Relaxed point defects in LaOS (Cmce)

Each is one defect in a periodic cell, named by the atoms that it adds and removes. Nearby atoms may have rearranged, and its site needn't be the most stable one. Unless it was free, the lattice is the bulk crystal's, which may come from another functional.

One La vacancy (La23O24S24, charge -3), loosely relaxed in r2SCAN:
71
Lattice="0 0 11.8907 6.6346 -8.9255 5.9453 6.6346 8.9255 5.9453" pbc="T T T"
O 3.312 -4.422 4.462
O 3.284 -1.446 4.496
O 3.267 1.525 4.497
La 4.457 -2.946 5.943
La 2.114 -0.002 5.941
La 4.463 2.942 5.947
S 6.577 -6.624 6.738
S 6.62 -0.718 6.712
S 6.593 5.203 6.691
O 3.261 -1.526 7.387
O 3.279 1.44 7.391
O 3.309 4.418 7.421
S 6.603 -3.714 8.209
S 6.64 2.197 8.193
S 6.582 8.129 8.245
La 8.766 -5.983 8.876
La 4.484 -5.943 8.925
La 8.791 0.007 8.934
La 4.497 5.928 8.93
La 8.777 5.977 8.876
La 4.45 -0.013 8.986
S 6.724 -2.195 9.644
S 6.646 3.717 9.633
S 6.589 -8.173 9.657
O 3.56 1.706 10.212
O 3.49 -1.646 10.256
O 9.949 -4.422 10.412
O 9.98 -1.436 10.413
O 9.974 1.53 10.415
S 6.625 -5.211 11.117
S 6.688 0.725 11.138
S 6.597 6.631 11.125
La 8.79 -2.974 11.887
La 4.471 -2.926 11.871
La 11.23 -0.002 11.889
La 4.47 2.921 11.902
La 8.788 2.97 11.888
S 6.691 -0.729 12.64
S 6.597 -6.635 12.655
S 6.622 5.206 12.662
O 9.971 -1.537 13.368
O 9.977 1.432 13.362
O 9.945 4.414 13.368
O 3.488 1.647 13.526
O 3.56 -1.71 13.564
S 6.646 -3.723 14.147
S 6.722 2.192 14.136
S 6.588 8.168 14.12
La 4.492 -5.938 14.849
La 4.454 0.009 14.79
La 8.79 -0.01 14.844
La 8.78 -5.985 14.899
La 4.482 5.94 14.853
La 8.775 5.979 14.904
S 6.583 -8.134 15.533
S 6.641 -2.201 15.585
S 6.602 3.71 15.571
O 9.908 -4.376 16.363
O 9.948 -1.447 16.353
O 9.94 1.497 16.353
O 9.906 4.426 16.358
S 6.574 6.62 17.038
S 6.594 -5.207 17.085
S 6.622 0.709 17.068
La 8.746 -2.974 17.838
La 11.126 -0.003 17.834
La 8.749 2.97 17.833
O 9.903 -4.433 19.309
O 9.937 -1.503 19.318
O 9.947 1.44 19.313
O 9.908 4.372 19.31

One O vacancy (La24O23S24, charge +2), loosely relaxed in r2SCAN:
71
Lattice="0 0 11.8907 6.6346 -8.9255 5.9453 6.6346 8.9255 5.9453" pbc="T T T"
O 3.347 1.504 4.321
O 3.315 -4.429 4.456
O 3.371 -1.475 4.482
La 2.143 -0.019 5.949
La 4.508 -3.019 5.977
La 4.503 2.98 5.95
S 6.794 -6.732 6.717
S 6.641 -0.753 6.696
S 6.644 5.232 6.662
O 3.317 -1.53 7.43
O 3.315 1.447 7.433
O 3.319 4.429 7.429
S 6.643 -3.7 8.17
S 6.618 2.246 8.184
S 6.645 8.189 8.183
La 4.494 -5.96 8.925
La 4.494 -0.018 8.912
La 8.779 -0.008 8.917
La 4.501 5.99 8.887
La 8.784 5.971 8.922
La 8.672 -5.837 9.075
S 6.664 3.767 9.618
S 6.645 -8.195 9.68
S 6.614 -2.242 9.669
O 3.326 -4.428 10.401
O 9.907 -4.425 10.426
O 3.265 -1.473 10.381
O 9.964 -1.452 10.399
O 9.949 1.526 10.404
O 3.365 4.504 10.383
O 3.293 1.504 10.54
S 6.624 0.732 11.133
S 6.655 6.686 11.139
S 6.607 -5.152 11.19
La 4.596 3.09 11.734
La 2.01 -0.137 11.752
La 4.484 -2.954 11.887
La 8.772 -2.937 11.918
La 11.123 0.018 11.88
La 8.77 2.972 11.88
S 6.656 -6.68 12.617
S 6.626 -0.743 12.622
S 6.627 5.223 12.634
O 3.315 -4.438 13.377
O 9.95 -1.489 13.377
O 3.318 -1.337 13.375
O 9.95 1.47 13.373
O 3.314 4.24 13.374
O 9.948 4.411 13.379
S 6.628 -3.694 14.141
S 6.475 2.197 14.086
S 6.628 8.18 14.105
La 8.758 5.909 14.832
La 4.482 -5.942 14.857
La 8.77 -5.943 14.857
La 8.78 0.017 14.871
La 4.487 5.928 14.862
La 4.629 -0.14 15
S 6.629 -8.169 15.562
S 6.591 3.666 15.574
S 6.663 -2.266 15.667
O 9.945 -1.451 16.345
O 9.953 1.524 16.35
S 6.604 6.668 17.034
S 6.679 -5.256 17.127
S 6.642 0.757 17.137
La 8.785 -2.997 17.834
La 11.125 -0.011 17.833
La 8.786 2.982 17.836
O 9.95 -1.578 19.322
O 9.953 1.457 19.318

One O vacancy (La24O23S24, charge -2), loosely relaxed in r2SCAN:
71
Lattice="0 0 11.8907 6.6346 -8.9255 5.9453 6.6346 8.9255 5.9453" pbc="T T T"
O 3.333 1.528 4.302
O 3.33 -4.422 4.448
O 3.393 -1.454 4.471
La 2.174 0.025 5.904
La 4.635 2.992 5.95
La 4.533 -2.966 6.006
S 6.814 -6.712 6.735
S 6.647 -1.033 6.99
S 6.629 4.897 7.058
O 3.28 -1.516 7.407
O 3.359 1.447 7.407
O 3.314 4.409 7.427
S 6.638 8.186 8.114
S 6.607 -3.826 8.332
S 6.628 1.993 8.301
La 4.468 -5.933 8.948
La 4.561 -0.081 8.863
La 8.715 -0.064 8.884
La 4.547 5.932 8.863
La 8.742 5.93 8.881
La 8.683 -5.798 9.1
S 6.645 -8.18 9.612
S 6.615 -2.38 9.833
S 6.672 3.448 9.812
O 9.954 -4.41 10.442
O 3.311 -1.495 10.359
O 9.929 -1.468 10.415
O 9.958 1.5 10.407
O 3.274 1.499 10.503
S 6.658 6.794 11.05
S 6.606 -5.14 11.19
S 6.609 0.689 11.309
La 1.957 -0.192 11.69
La 4.528 3.082 11.758
La 4.449 -2.974 11.908
La 8.785 -2.972 11.949
La 11.144 -0.032 11.851
La 8.799 2.961 11.892
S 6.612 5.254 12.477
S 6.658 -6.688 12.605
S 6.633 -0.85 12.747
O 9.974 -1.522 13.38
O 3.286 -1.392 13.353
O 9.982 1.458 13.387
O 3.278 4.288 13.393
O 9.95 4.43 13.387
S 6.475 2.484 13.918
S 6.644 8.361 13.928
S 6.628 -3.735 14.205
La 8.796 -5.967 14.84
La 8.706 5.959 14.846
La 4.459 -5.963 14.854
La 8.775 0.031 14.906
La 4.553 5.997 14.9
La 4.675 -0.08 15.031
S 6.635 -8.033 15.423
S 6.593 3.913 15.453
S 6.664 -2.265 15.713
O 9.968 -4.404 16.325
O 9.941 -1.436 16.36
O 9.96 1.546 16.358
O 9.914 4.498 16.354
S 6.64 1.053 16.69
S 6.632 6.963 16.755
S 6.685 -5.258 17.124
La 11.11 0.026 17.818
La 8.671 2.983 17.843
La 8.747 -2.934 17.887
O 9.993 -1.55 19.328
O 9.917 1.454 19.318
O 9.953 4.452 19.325

One O vacancy (La24O23S24, charge -4, atomic moments summing to 1 μB), relaxed in r2SCAN:
71
Lattice="0 0 11.8907 6.6346 -8.9255 5.9453 6.6346 8.9255 5.9453" pbc="T T T"
La 2.218 -2.96 2.969
O 3.306 1.555 4.381
O 3.324 -4.425 4.459
O 3.344 -1.421 4.47
La 4.5 3.026 5.891
La 4.526 -3.009 5.98
La 2.117 0.04 5.984
S 6.734 -6.929 6.397
S 6.639 -0.696 6.641
S 6.642 5.219 7.006
O 3.308 -1.521 7.429
O 3.384 1.449 7.381
O 3.298 4.436 7.394
S 6.616 -4.035 7.625
S 6.633 2.164 8.168
S 6.657 8.372 8.245
La 4.592 -5.848 8.927
La 4.563 -0.045 8.931
La 8.72 -0.049 8.945
La 8.562 -5.764 8.996
S 6.634 -1.785 9.72
S 6.649 3.612 9.679
S 6.629 -8.037 9.794
O 3.354 -4.415 10.395
O 9.907 -4.414 10.392
O 3.309 -1.498 10.396
O 9.983 -1.487 10.399
O 3.327 1.495 10.445
O 9.95 1.5 10.406
S 6.64 -4.836 10.88
S 6.642 6.688 11.046
S 6.633 0.86 11.305
La 4.632 -2.959 11.8
La 8.656 -2.934 11.81
La 2.132 -0.112 11.838
La 4.545 3.033 11.813
La 11.12 -0.022 11.908
La 8.772 2.955 11.91
S 6.625 5.164 12.5
S 6.64 -0.67 12.73
S 6.638 -7.066 13.038
O 3.35 -4.475 13.356
O 3.388 -1.451 13.4
O 9.892 -1.492 13.392
O 9.979 1.492 13.39
O 3.311 4.353 13.369
O 9.913 4.442 13.394
S 6.468 2.246 14.012
S 6.641 -3.727 14.103
S 6.62 7.821 14.156
La 4.511 -6.023 14.792
La 8.762 -6.027 14.77
La 11.059 -2.942 14.847
La 4.567 -0.002 14.946
La 8.772 0.087 14.876
La 4.505 5.896 14.867
La 8.748 5.913 14.877
S 6.637 -2.26 15.615
S 6.642 -8.676 15.733
S 6.646 4.052 15.921
O 9.952 -4.411 16.329
O 9.931 -1.405 16.341
O 9.966 1.574 16.363
S 6.662 -5.487 16.78
S 6.639 0.796 17.028
S 6.636 6.775 17.472
La 8.77 3.037 17.813
La 8.726 -3.014 17.855
La 11.137 0.032 17.881
O 9.946 -1.563 19.317
O 9.891 1.444 19.294

One O vacancy (La24O23S24, charge +1, atomic moments summing to 0.3 μB), relaxed in r2SCAN:
71
Lattice="0 0 11.8907 6.6346 -8.9255 5.9453 6.6346 8.9255 5.9453" pbc="T T T"
O 3.334 1.515 4.386
O 3.316 -4.431 4.457
O 3.34 -1.463 4.47
La 2.141 -0.006 5.948
La 4.496 2.974 5.944
La 4.502 -2.996 5.958
S 6.73 -6.703 6.692
S 6.638 -0.75 6.69
S 6.636 5.214 6.679
O 3.318 -1.525 7.43
O 3.315 1.451 7.432
O 3.317 4.43 7.428
S 6.639 -3.709 8.177
S 6.628 2.235 8.174
S 6.645 8.194 8.175
La 4.497 -5.958 8.92
La 4.496 -0.004 8.913
La 8.777 -0.007 8.919
La 4.5 5.972 8.901
La 8.777 5.954 8.914
La 8.709 -5.872 9.009
S 6.645 3.73 9.639
S 6.642 -8.188 9.667
S 6.624 -2.239 9.667
O 3.326 -4.429 10.401
O 9.929 -4.424 10.412
O 3.296 -1.461 10.395
O 9.963 -1.454 10.401
O 9.953 1.52 10.406
O 3.305 1.516 10.471
S 6.627 0.741 11.143
S 6.644 6.688 11.143
S 6.626 -5.192 11.173
La 2.079 -0.079 11.809
La 4.557 3.053 11.798
La 4.492 -2.971 11.893
La 8.768 -2.953 11.905
La 11.132 0.009 11.886
La 8.772 2.969 11.887
S 6.642 -6.694 12.629
S 6.626 -0.736 12.627
S 6.631 5.213 12.628
O 3.319 -1.451 13.378
O 9.95 -1.506 13.377
O 9.953 1.462 13.374
O 3.315 4.329 13.374
O 9.949 4.42 13.378
S 6.634 -3.709 14.123
S 6.543 2.224 14.11
S 6.632 8.18 14.113
La 8.769 5.93 14.849
La 4.491 -5.951 14.862
La 8.772 -5.951 14.859
La 4.559 -0.081 14.941
La 8.771 0.009 14.865
La 4.496 5.94 14.861
S 6.638 -8.188 15.591
S 6.641 -2.248 15.62
S 6.618 3.697 15.597
O 9.973 -4.423 16.341
O 9.945 -1.453 16.346
O 9.951 1.522 16.348
S 6.652 -5.224 17.102
S 6.632 0.74 17.11
S 6.628 6.682 17.079
La 8.774 -2.984 17.836
La 11.127 -0.007 17.832
La 8.779 2.975 17.835
O 9.95 -1.555 19.322
O 9.952 1.45 19.319
O 9.95 4.448 19.323

One O vacancy (La24O23S24, charge -1, atomic moments summing to 0.3 μB), relaxed in r2SCAN:
71
Lattice="0 0 11.8907 6.6346 -8.9255 5.9453 6.6346 8.9255 5.9453" pbc="T T T"
O 3.361 1.533 4.36
O 3.33 -1.461 4.457
La 2.163 0.041 5.916
La 4.46 -2.997 5.956
La 4.57 3.027 5.992
S 6.64 -0.721 6.633
S 6.736 -6.726 6.749
S 6.632 4.879 7.033
O 3.303 -1.513 7.423
O 3.336 1.474 7.426
O 3.299 4.44 7.425
S 6.641 -3.639 8.129
S 6.639 8.145 8.145
S 6.628 2.02 8.378
La 4.474 -5.937 8.935
La 4.488 -0.011 8.92
La 8.781 -0.01 8.925
La 4.566 5.913 8.869
La 8.708 5.902 8.876
La 8.739 -5.844 9.028
S 6.626 -2.161 9.619
S 6.643 -8.233 9.656
S 6.65 3.484 9.859
O 3.297 -4.413 10.41
O 9.961 -4.403 10.428
O 3.315 -1.478 10.39
O 9.944 -1.462 10.411
O 9.968 1.497 10.41
O 3.354 4.483 10.401
O 9.932 4.481 10.403
O 3.284 1.492 10.461
S 6.622 -5.057 11.04
S 6.644 6.715 11.169
S 6.62 0.623 11.29
La 1.984 -0.139 11.751
La 4.527 2.995 11.833
La 4.48 -2.964 11.891
La 8.777 -2.952 11.91
La 11.191 -0.039 11.85
La 8.784 2.926 11.913
S 6.647 -6.587 12.476
S 6.624 5.194 12.605
S 6.631 -0.865 12.772
O 3.333 -4.467 13.372
O 3.289 -1.47 13.364
O 9.98 -1.528 13.37
O 9.986 1.437 13.387
O 3.316 4.333 13.386
O 9.936 4.415 13.387
S 6.638 8.44 13.898
S 6.553 2.266 14.115
S 6.634 -3.785 14.171
La 4.483 -5.945 14.859
La 8.777 -5.946 14.855
La 4.537 -0.105 14.924
La 8.802 -0.013 14.857
La 4.56 5.995 14.899
La 8.711 5.973 14.874
S 6.638 -7.971 15.406
S 6.617 3.741 15.62
S 6.636 -2.317 15.669
O 9.957 -1.452 16.341
O 9.924 1.543 16.337
S 6.634 7 16.718
S 6.633 0.768 17.053
S 6.653 -5.246 17.162
La 8.815 -2.984 17.838
La 11.11 0.036 17.811
La 8.714 3.026 17.874
O 9.968 -1.537 19.325
O 9.933 1.475 19.32

One O vacancy (La24O23S24, charge -3, atomic moments summing to 0.3 μB), relaxed in r2SCAN:
71
Lattice="0 0 11.8907 6.6346 -8.9255 5.9453 6.6346 8.9255 5.9453" pbc="T T T"
O 3.339 -4.427 4.439
O 3.292 1.553 4.387
O 3.326 -1.436 4.456
La 4.457 2.999 5.916
La 4.544 -3.004 5.963
La 2.097 0.028 5.985
S 6.743 -6.902 6.43
S 6.635 -0.717 6.617
S 6.637 5.103 6.869
O 3.313 -1.516 7.431
O 3.365 1.445 7.386
O 3.288 4.422 7.4
S 6.626 -3.927 7.664
S 6.629 2.153 8.18
S 6.655 8.304 8.199
La 4.602 -5.842 8.923
La 4.548 -0.039 8.933
La 8.727 -0.04 8.941
La 8.837 5.937 8.897
La 4.441 5.956 8.884
La 8.548 -5.742 8.999
S 6.634 -8.093 9.728
S 6.647 3.588 9.703
S 6.629 -1.686 9.885
O 3.332 -4.413 10.392
O 9.909 -4.403 10.399
O 3.3 -1.495 10.386
O 9.976 -1.478 10.393
O 3.31 1.49 10.448
O 9.963 1.494 10.397
S 6.627 -4.834 10.865
S 6.643 6.699 11.03
S 6.615 0.967 11.534
La 4.624 -2.953 11.804
La 8.65 -2.925 11.818
La 2.119 -0.122 11.832
La 4.493 3.062 11.811
La 11.129 -0.024 11.9
La 8.823 2.979 11.889
S 6.629 5.166 12.467
S 6.634 -0.6 12.906
S 6.642 -7.071 13.001
O 3.348 -4.49 13.355
O 3.364 -1.462 13.397
O 9.916 -1.505 13.385
O 9.999 1.49 13.388
O 3.299 4.371 13.373
O 9.937 4.451 13.385
S 6.636 -3.742 14.097
S 6.557 2.471 14.144
S 6.621 7.825 14.144
La 4.532 -6.027 14.786
La 8.736 -6.032 14.776
La 8.823 0.063 14.893
La 4.471 5.932 14.857
La 8.775 5.933 14.851
La 4.522 -0.022 14.972
S 6.634 -2.281 15.615
S 6.643 -8.664 15.713
S 6.617 3.871 15.729
O 9.945 -4.418 16.32
O 9.962 -1.425 16.331
O 9.994 1.566 16.365
S 6.656 -5.465 16.814
S 6.64 0.795 17.038
S 6.632 6.673 17.341
La 8.715 -3.001 17.839
La 8.807 3.003 17.825
La 11.161 0.022 17.877
O 9.936 -1.547 19.321
O 9.904 1.443 19.29

One O vacancy (La24O23S24, charge -5, atomic moments summing to 0.7 μB), loosely relaxed in r2SCAN:
71
Lattice="0 0 11.8907 6.6346 -8.9255 5.9453 6.6346 8.9255 5.9453" pbc="T T T"
O 3.415 -4.443 4.443
O 3.308 -1.526 4.526
O 3.367 1.47 4.607
La 4.542 2.982 5.889
La 4.633 -2.992 5.979
La 2.136 0.014 6.041
S 6.65 -6.851 6.441
S 6.668 -0.571 6.728
S 6.68 5.084 6.813
O 3.403 -4.476 7.44
O 3.407 1.462 7.423
O 3.364 4.445 7.37
O 3.369 -1.531 7.467
S 6.707 -3.81 7.704
S 6.662 8.245 8.189
S 6.681 2.18 8.268
La 4.488 5.982 8.846
La 4.666 -5.855 8.924
La 8.862 5.906 8.9
La 8.589 -5.657 8.972
La 4.552 -0.01 8.969
La 8.788 -0.02 8.958
S 6.701 -8.129 9.693
S 6.727 3.717 9.683
S 6.669 -1.586 10.057
O 3.33 1.544 10.339
O 3.386 -4.422 10.401
O 9.968 -4.394 10.396
O 3.305 -1.506 10.391
O 10.017 -1.475 10.404
O 10.009 1.509 10.407
S 6.635 -4.867 10.794
S 6.66 6.627 11.087
S 6.676 1.183 11.68
La 4.524 3.209 11.695
La 8.673 -2.934 11.839
La 2.102 -0.164 11.807
La 4.649 -2.965 11.852
La 11.138 -0.023 11.906
La 8.921 3.018 11.889
S 6.718 5.168 12.628
S 6.696 -7.127 12.93
S 6.671 -0.375 13.057
O 3.366 -1.609 13.401
O 9.933 -1.492 13.393
S 3.444 1.501 13.448
O 9.999 1.495 13.401
S 6.663 -3.899 13.878
S 6.682 7.848 14.209
La 8.748 -5.985 14.723
La 4.606 -6.002 14.751
La 4.571 5.911 14.858
La 8.792 5.864 14.867
La 8.865 0.068 14.957
La 4.625 -0.144 15.187
S 6.769 3.505 15.324
S 6.623 -8.58 15.722
S 6.734 -2.096 15.801
O 9.938 -4.337 16.251
O 10.059 -1.388 16.331
O 10.079 1.569 16.379
S 6.681 -5.4 16.827
S 6.727 0.936 17.125
S 6.615 6.6 17.263
La 8.746 -2.892 17.838
La 8.825 3.006 17.783
La 11.239 0.036 17.899
O 9.992 -4.364 19.269
O 10.009 -1.479 19.344
O 9.959 1.456 19.291
O 9.993 4.393 19.303

One S vacancy (La24O24S23, charge -2), loosely relaxed in r2SCAN:
71
Lattice="0 0 11.8907 6.6346 -8.9255 5.9453 6.6346 8.9255 5.9453" pbc="T T T"
O 3.292 -4.41 4.466
O 3.357 -1.469 4.459
O 3.309 1.501 4.461
O 3.348 4.491 4.469
La 4.525 -3.035 5.939
La 2.092 -0.061 5.906
La 4.466 2.938 5.998
S 6.633 5.202 6.662
S 6.633 -0.867 6.809
O 3.305 -1.551 7.406
O 3.277 1.428 7.458
O 3.306 4.429 7.456
S 6.633 8.581 7.797
S 6.633 -3.848 8.09
S 6.632 2.309 8.192
La 4.441 -5.908 8.928
La 8.827 -5.906 8.927
La 4.481 -0.018 8.887
La 8.786 -0.02 8.884
La 4.533 6.01 8.955
La 8.729 6.008 8.951
S 6.635 -7.831 9.29
S 6.634 -2.417 9.668
S 6.633 3.777 9.707
O 3.317 -1.444 10.389
O 9.954 -1.441 10.386
O 3.377 1.55 10.38
O 9.89 1.549 10.382
S 6.635 7.139 10.684
S 6.633 0.742 11.09
S 6.633 -5.207 11.219
La 2.197 0.054 11.827
La 11.07 0.057 11.827
La 4.458 -2.987 11.898
La 8.811 -2.985 11.897
La 4.567 3.034 11.93
La 8.7 3.037 11.93
S 6.633 -0.764 12.547
S 6.633 -6.741 12.646
S 6.634 4.948 12.952
O 3.305 -1.492 13.366
O 9.959 -1.49 13.369
O 3.313 1.492 13.369
O 9.948 1.495 13.366
O 3.324 4.446 13.377
O 9.941 4.446 13.381
S 6.632 -3.65 14.107
S 6.633 8.173 14.151
S 6.633 2.022 14.262
La 4.564 5.919 14.813
La 8.701 5.921 14.816
La 4.519 -5.93 14.93
La 8.75 -5.93 14.93
La 4.486 -0.005 14.867
La 8.781 -0.004 14.87
S 6.635 -8.131 15.631
S 6.632 -2.2 15.613
S 6.633 3.432 15.798
O 9.91 -1.467 16.349
O 9.977 -4.412 16.361
O 9.96 1.501 16.356
O 9.92 4.49 16.357
S 6.633 6.701 17.094
S 6.633 0.679 17.277
S 6.634 -5.534 17.35
La 8.742 -3.034 17.83
La 11.175 -0.061 17.795
La 8.8 2.94 17.891
O 9.96 -1.55 19.297
O 9.989 1.429 19.345
O 9.959 4.428 19.351

One S vacancy (La24O24S23, charge -4), loosely relaxed in r2SCAN:
71
Lattice="0 0 11.8907 6.6346 -8.9255 5.9453 6.6346 8.9255 5.9453" pbc="T T T"
O 3.35 -1.471 4.447
O 3.344 1.537 4.452
O 3.371 4.511 4.484
La 4.489 -3.032 5.944
La 2.116 -0.011 5.878
La 4.546 3.001 6.044
S 6.633 -0.803 6.777
S 6.635 4.879 7.038
O 3.291 -1.538 7.405
O 3.306 1.457 7.449
S 6.633 8.501 7.801
S 6.632 -3.805 8.061
S 6.633 2.053 8.427
La 4.42 -5.892 8.931
La 8.847 -5.89 8.931
La 4.483 -0.025 8.894
La 8.783 -0.026 8.893
La 4.603 5.955 8.918
La 8.661 5.954 8.916
S 6.634 -7.824 9.216
S 6.634 -2.305 9.598
S 6.633 3.553 9.894
O 3.342 -1.463 10.392
O 9.926 -1.46 10.391
O 3.366 1.519 10.385
O 9.902 1.52 10.387
O 3.358 4.501 10.421
O 9.911 4.502 10.416
S 6.636 7.186 10.72
S 6.633 -5.109 11.074
S 6.632 0.599 11.208
La 2.126 -0.003 11.778
La 11.142 -0.001 11.775
La 4.451 -2.985 11.899
La 8.818 -2.984 11.899
La 4.555 2.988 11.959
La 8.708 2.992 11.957
S 6.635 -6.654 12.508
S 6.634 -0.84 12.743
S 6.632 4.91 12.887
O 3.344 -4.488 13.397
O 9.921 -4.489 13.396
O 3.276 -1.524 13.353
O 9.99 -1.523 13.357
O 3.284 1.467 13.376
O 9.976 1.47 13.371
O 3.343 4.453 13.392
O 9.921 4.452 13.394
S 6.635 8.44 13.942
S 6.633 -3.785 14.16
S 6.634 2.068 14.362
La 4.487 -5.933 14.922
La 8.781 -5.934 14.926
La 4.463 -0.022 14.856
La 8.804 -0.024 14.859
La 4.628 5.974 14.854
La 8.637 5.974 14.853
S 6.635 -7.944 15.482
S 6.632 -2.278 15.611
S 6.633 3.589 15.805
O 9.921 -1.47 16.337
O 9.926 1.535 16.347
O 9.897 4.512 16.371
S 6.632 7.023 16.75
S 6.633 0.625 17.128
S 6.632 -5.549 17.45
La 8.778 -3.032 17.834
La 11.153 -0.011 17.773
La 8.718 3.002 17.933
O 9.974 -1.537 19.298
O 9.957 1.46 19.335

One S vacancy (La24O24S23, charge -1, atomic moments summing to 0.6 μB), relaxed in r2SCAN:
71
Lattice="0 0 11.8907 6.6346 -8.9255 5.9453 6.6346 8.9255 5.9453" pbc="T T T"
O 3.313 -4.417 4.463
O 3.348 -1.458 4.451
O 3.314 1.519 4.452
La 4.528 -3.026 5.946
La 2.122 -0.029 5.923
La 4.474 2.961 5.978
S 6.634 -0.8 6.743
S 6.633 5.216 6.692
O 3.314 -1.542 7.412
O 3.292 1.44 7.445
O 3.303 4.433 7.446
S 6.634 8.439 7.932
S 6.633 -3.808 8.103
S 6.632 2.263 8.182
La 4.462 -5.914 8.917
La 8.804 -5.913 8.914
La 4.489 -0.012 8.894
La 8.777 -0.011 8.894
La 4.509 5.983 8.93
La 8.758 5.984 8.933
S 6.635 -7.949 9.42
S 6.634 -2.345 9.65
S 6.634 3.739 9.678
O 3.304 -4.43 10.404
O 9.963 -4.43 10.404
O 3.309 -1.442 10.395
O 9.961 -1.441 10.392
O 3.363 1.537 10.385
O 9.906 1.537 10.387
S 6.634 6.961 10.877
S 6.632 0.729 11.125
S 6.633 -5.21 11.191
La 2.171 0.04 11.841
La 11.095 0.04 11.842
La 4.474 -2.977 11.894
La 8.791 -2.975 11.892
La 4.538 3.006 11.902
La 8.73 3.007 11.902
S 6.634 -6.727 12.637
S 6.632 -0.76 12.6
S 6.634 5.084 12.774
O 3.307 -1.499 13.365
O 9.955 -1.499 13.368
O 3.295 1.483 13.365
O 9.968 1.484 13.364
O 3.337 4.44 13.378
O 9.929 4.439 13.382
S 6.633 -3.71 14.131
S 6.633 2.14 14.198
S 6.634 8.19 14.16
La 4.538 5.942 14.832
La 8.728 5.941 14.835
La 4.522 -5.941 14.919
La 8.745 -5.941 14.92
La 4.492 0.001 14.859
La 8.773 0.002 14.863
S 6.634 -8.129 15.643
S 6.633 -2.244 15.621
S 6.633 3.598 15.699
O 9.922 -1.457 16.34
O 9.954 1.518 16.348
O 9.956 -4.418 16.356
S 6.633 6.692 17.097
S 6.631 0.696 17.168
S 6.635 -5.621 17.466
La 8.739 -3.026 17.836
La 11.147 -0.028 17.814
La 8.79 2.961 17.87
O 9.951 -1.541 19.303
O 9.973 1.441 19.333
O 9.96 4.432 19.341

One S vacancy (La24O24S23, charge -3, atomic moments summing to 0.6 μB), loosely relaxed in r2SCAN:
71
Lattice="0 0 11.8907 6.6346 -8.9255 5.9453 6.6346 8.9255 5.9453" pbc="T T T"
O 3.356 -1.471 4.455
O 3.329 1.522 4.459
O 3.36 4.503 4.478
La 4.504 -3.036 5.943
La 2.105 -0.039 5.893
La 4.507 2.97 6.019
S 6.633 -0.83 6.795
S 6.633 5.039 6.878
O 3.298 -1.546 7.405
O 3.291 1.443 7.453
O 3.294 4.428 7.453
S 6.633 8.547 7.802
S 6.633 -3.827 8.086
S 6.632 2.159 8.314
La 4.428 -5.901 8.93
La 8.842 -5.899 8.928
La 4.48 -0.02 8.89
La 8.787 -0.023 8.888
La 4.569 5.985 8.933
La 8.694 5.983 8.934
S 6.635 -7.817 9.253
S 6.635 -2.349 9.63
S 6.634 3.658 9.788
O 3.332 -1.453 10.391
O 9.938 -1.45 10.39
O 3.371 1.533 10.384
O 9.896 1.533 10.386
O 3.352 4.507 10.418
O 9.917 4.507 10.415
S 6.635 7.163 10.695
S 6.634 -5.17 11.136
S 6.633 0.669 11.15
La 2.156 0.023 11.803
La 11.11 0.025 11.803
La 4.453 -2.986 11.9
La 8.816 -2.985 11.899
La 4.559 3.013 11.942
La 8.706 3.014 11.944
S 6.635 -6.688 12.583
S 6.633 -0.783 12.663
S 6.633 4.921 12.908
O 3.289 -1.511 13.358
O 9.973 -1.509 13.361
O 3.297 1.478 13.369
O 9.965 1.481 13.367
O 3.337 4.452 13.386
O 9.929 4.45 13.39
S 6.634 8.29 14.036
S 6.634 -3.735 14.131
S 6.632 2.057 14.343
La 4.599 5.95 14.835
La 8.666 5.947 14.836
La 4.506 -5.934 14.929
La 8.763 -5.934 14.932
La 4.476 -0.013 14.862
La 8.79 -0.011 14.865
S 6.634 -8.047 15.542
S 6.633 -2.238 15.592
S 6.632 3.549 15.809
O 9.914 -1.468 16.343
O 9.941 1.523 16.354
O 9.909 4.503 16.367
S 6.632 6.881 16.92
S 6.632 0.623 17.171
S 6.632 -5.54 17.398
La 8.763 -3.034 17.833
La 11.164 -0.036 17.784
La 8.756 2.973 17.91
O 9.967 -1.543 19.296
O 9.972 1.446 19.339
O 9.97 4.429 19.347

One interstitial La atom (La25O24S24, charge +3), loosely relaxed in r2SCAN:
73
Lattice="0 0 11.8907 6.6346 -8.9255 5.9453 6.6346 8.9255 5.9453" pbc="T T T"
O 3.488 -4.403 4.525
O 3.306 -1.388 4.469
O 3.333 1.55 4.472
La 4.548 -2.617 5.929
La 2.09 0.083 5.932
La 4.522 2.991 5.941
La 4.512 -5.847 6.121
S 7.129 -6.57 6.514
S 6.688 -0.64 6.775
S 6.647 5.228 6.755
O 3.286 -1.465 7.404
O 3.328 1.472 7.394
O 3.341 4.446 7.414
O 3.363 -4.501 7.494
S 6.637 -3.829 8.114
S 6.672 8.227 8.178
S 6.639 2.191 8.265
La 4.474 0.018 8.901
La 8.794 -0.009 8.947
La 4.502 5.952 8.941
La 8.81 5.975 8.947
La 8.822 -5.917 8.96
La 4.498 -5.928 9.309
S 6.633 -8.125 9.636
S 6.599 -2.301 9.553
S 6.602 3.773 9.625
O 9.973 -4.415 10.427
O 3.342 -1.481 10.394
O 9.952 -1.467 10.433
O 3.323 1.509 10.384
O 9.935 1.633 10.55
S 6.569 0.639 11.071
S 6.651 6.683 11.125
S 6.669 -5.159 11.215
La 8.209 2.879 11.805
La 8.756 -3.012 11.906
La 4.509 -2.936 11.921
La 11.18 -0.252 11.921
La 2.183 -0.051 11.867
La 4.382 2.984 11.894
S 6.632 -6.681 12.642
S 6.64 5.24 12.638
S 6.669 -0.7 12.668
O 3.339 -1.534 13.394
O 9.95 -1.541 13.387
O 3.341 1.447 13.384
O 10.166 1.454 13.436
O 3.328 4.462 13.388
S 6.638 -3.683 14.158
S 6.65 2.194 14.173
S 6.626 8.19 14.151
La 4.518 -5.937 14.676
La 8.837 -5.953 14.806
La 4.498 0.043 14.852
La 8.829 0.008 14.894
La 4.509 5.937 14.867
La 8.78 5.958 14.869
S 6.615 -8.183 15.636
S 6.663 -2.139 15.571
S 6.661 3.757 15.56
O 9.971 -4.409 16.355
O 9.979 -1.424 16.367
O 9.914 1.533 16.465
O 9.915 4.497 16.455
S 6.925 -5.125 16.9
S 6.642 0.72 17.077
S 6.671 6.621 17.088
La 8.816 -2.931 17.853
La 11.142 -0.028 17.883
La 8.667 2.982 17.909
O 9.931 4.432 19.341
O 9.961 -1.495 19.357
O 9.941 1.467 19.362
